Relaxed crystal structures

NbMn2 (P63/mmc), relaxed in r2SCAN:
{"group": "P6_3/mmc", "cell": {"a": 5.028, "c": 8.046}, "sites": [["Nb", "4f", "1/3", "2/3", 0.069], ["Mn", "2a", 0, 0, 0], ["Mn", "6h", 0.8282, 0.6564, 0.25]]}
